Relaxed structures: Ia-3 Dy2O3(110) on R32 Ga7Te10(01-12)

2 cells of Dy2O3(110) on 1 of Ga7Te10(01-12), with [001] along [01-1-1]; the film is strained by −3.3% and −3.8% in the plane and +3.4% along its normal. The learned potential PET-MAD placed the film on the substrate, for up to three pairs of terminations. DFT then relaxed up to 6 Å on each side of the interface, with the rest of the substrate held and the rest of the film rigid, and the same atoms of each slab alone.

The strained slab of Ia-3 Dy2O3(110) alone (80 Dy and 120 O atoms), relaxed in r2SCAN+rVV10:
200
Lattice="10.2237 0 0 0 14.3833 0 0 0 32" pbc="T T F"
Dy 3.329 5.135 7.137
O 7.557 6.486 7.111
Dy 8.441 12.327 7.137
O 2.446 13.678 7.111
O 6.832 3.107 7.174
O 4.562 6.909 7.16
O 1.72 10.299 7.175
O 9.674 14.1 7.16
O 2.362 3.213 7.321
O 7.474 10.404 7.321
Dy 3.154 1.246 7.42
Dy 8.114 1.279 7.364
Dy 8.266 8.438 7.42
Dy 3.003 8.471 7.364
O 1.805 6.508 7.496
O 6.918 13.699 7.496
O 9.638 2.742 7.555
Dy 8.439 4.588 7.616
O 4.526 9.934 7.554
Dy 3.327 11.78 7.616
Dy 5.922 6.492 8.798
Dy 0.81 13.684 8.798
O 4.667 1.287 8.893
O 9.779 8.478 8.893
O 4.395 4.728 8.966
O 9.507 11.92 8.966
Dy 0.869 3.111 9.088
O 10.01 5.029 9.146
Dy 5.981 10.303 9.087
O 4.898 12.22 9.146
O 1.94 1.136 9.21
Dy 5.954 3.07 9.194
O 7.052 8.327 9.21
Dy 0.842 10.261 9.194
O 7.49 1.424 9.457
O 7.273 4.82 9.49
Dy 0.907 6.838 9.507
O 2.379 8.616 9.457
O 2.161 12.012 9.491
Dy 6.019 14.03 9.507
Dy 3.406 1.487 10.881
O 5.082 6.788 10.948
Dy 8.517 8.679 10.881
O 10.194 13.979 10.948
O 9.717 2.863 10.951
O 2.2 3.387 11.008
O 4.605 10.055 10.951
O 7.312 10.579 11.008
Dy 3.802 4.881 11.138
Dy 8.826 4.855 11.126
Dy 3.714 12.047 11.126
Dy 8.914 12.072 11.138
O 5.031 2.95 11.281
O 2.203 6.361 11.258
O 9.677 6.874 11.303
O 10.143 10.142 11.281
O 7.315 13.552 11.258
O 4.565 14.066 11.303
Dy 8.562 1.075 11.398
Dy 3.45 8.266 11.398
O 7.297 4.914 12.732
O 2.185 12.105 12.732
O 2.402 1.127 12.823
Dy 0.923 2.883 12.784
O 7.514 8.319 12.823
Dy 6.035 10.075 12.784
O 7.019 1.429 12.987
O 1.908 8.621 12.987
O 10.055 4.725 13.125
Dy 0.869 6.673 13.056
Dy 5.982 6.674 13.056
O 4.943 11.917 13.125
Dy 0.871 13.866 13.056
Dy 5.981 13.864 13.056
Dy 5.93 3.273 13.326
O 4.449 5.029 13.287
Dy 0.818 10.465 13.326
O 9.561 12.221 13.287
O 9.779 1.243 13.379
O 4.667 8.435 13.379
Dy 8.539 5.077 14.712
Dy 3.428 12.268 14.712
O 1.8 3.184 14.845
O 2.271 6.461 14.827
O 6.912 10.376 14.845
O 7.382 13.653 14.827
O 9.769 6.982 14.874
O 4.657 14.174 14.874
Dy 3.056 1.281 14.986
Dy 8.251 1.28 14.987
Dy 3.139 8.472 14.987
Dy 8.168 8.473 14.986
O 4.658 2.771 15.099
O 7.385 3.288 15.148
O 6.915 6.566 15.129
O 9.77 9.962 15.099
O 2.273 10.479 15.148
O 1.804 13.758 15.129
Dy 3.431 4.675 15.26
Dy 8.542 11.867 15.26
O 9.781 1.314 16.594
Dy 0.819 6.479 16.646
O 4.67 8.505 16.594
Dy 5.931 13.67 16.646
O 9.56 4.724 16.686
O 4.449 11.916 16.686
O 4.942 5.025 16.848
O 10.054 12.216 16.848
Dy 0.871 3.077 16.918
Dy 5.982 3.076 16.919
Dy 0.87 10.268 16.919
Dy 5.983 10.269 16.918
O 7.021 1.128 16.99
O 1.909 8.32 16.99
O 2.404 1.43 17.148
O 7.516 8.621 17.148
O 2.182 4.84 17.242
Dy 6.033 6.868 17.19
O 7.294 12.032 17.242
Dy 0.921 14.06 17.19
Dy 8.535 1.479 18.576
Dy 3.423 8.671 18.576
O 4.577 2.868 18.689
O 7.306 3.385 18.736
O 10.16 6.784 18.707
O 9.689 10.06 18.689
O 2.194 10.577 18.736
O 5.048 13.975 18.707
Dy 3.714 4.874 18.849
Dy 8.91 4.874 18.848
Dy 3.798 12.066 18.848
Dy 8.826 12.065 18.849
O 10.163 2.971 18.991
O 7.307 6.366 18.963
O 4.581 6.886 19.009
O 5.051 10.163 18.991
O 2.195 13.558 18.963
O 9.693 14.078 19.009
Dy 3.424 1.078 19.124
Dy 8.535 8.27 19.124
O 2.171 4.899 20.443
O 7.283 12.09 20.443
Dy 6.042 2.877 20.522
Dy 0.93 10.069 20.522
O 7.517 1.128 20.551
O 2.405 8.32 20.551
O 1.904 1.427 20.725
O 7.016 8.618 20.725
O 4.949 4.721 20.834
Dy 0.859 6.674 20.771
Dy 6 6.664 20.778
O 10.061 11.912 20.834
Dy 0.888 13.856 20.778
Dy 5.97 13.866 20.771
Dy 0.806 3.279 21.03
O 9.545 5.03 21.045
Dy 5.918 10.471 21.03
O 4.433 12.222 21.045
O 4.653 1.248 21.121
O 9.765 8.439 21.121
Dy 3.463 5.073 22.438
Dy 8.575 12.265 22.438
O 6.934 3.193 22.587
O 7.375 6.446 22.594
O 4.658 6.982 22.554
O 1.822 10.385 22.587
O 2.263 13.638 22.594
O 9.77 14.174 22.554
Dy 8.193 1.292 22.735
Dy 3.081 8.483 22.735
Dy 3.136 1.254 22.792
O 1.796 6.565 22.829
Dy 8.248 8.445 22.792
O 6.907 13.757 22.829
O 9.791 2.806 22.879
O 2.269 3.281 22.855
O 4.68 9.998 22.879
O 7.381 10.472 22.855
Dy 8.582 4.713 23.165
Dy 3.47 11.904 23.165
O 4.717 1.254 24.281
O 4.459 4.694 24.344
Dy 5.948 6.415 24.336
O 9.829 8.446 24.281
O 9.571 11.886 24.344
Dy 0.836 13.606 24.336
Dy 0.941 3.078 24.497
Dy 6.053 10.27 24.497
Dy 5.996 3.102 24.567
Dy 0.884 10.294 24.567
O 1.685 1.139 24.739
O 0.006 5.009 24.724
O 6.797 8.331 24.739
O 5.118 12.201 24.724
Dy 0.957 6.944 24.768
Dy 6.069 14.136 24.768
O 7.507 1.378 24.85
O 7.245 4.814 24.909
O 2.396 8.569 24.85
O 2.133 12.006 24.909
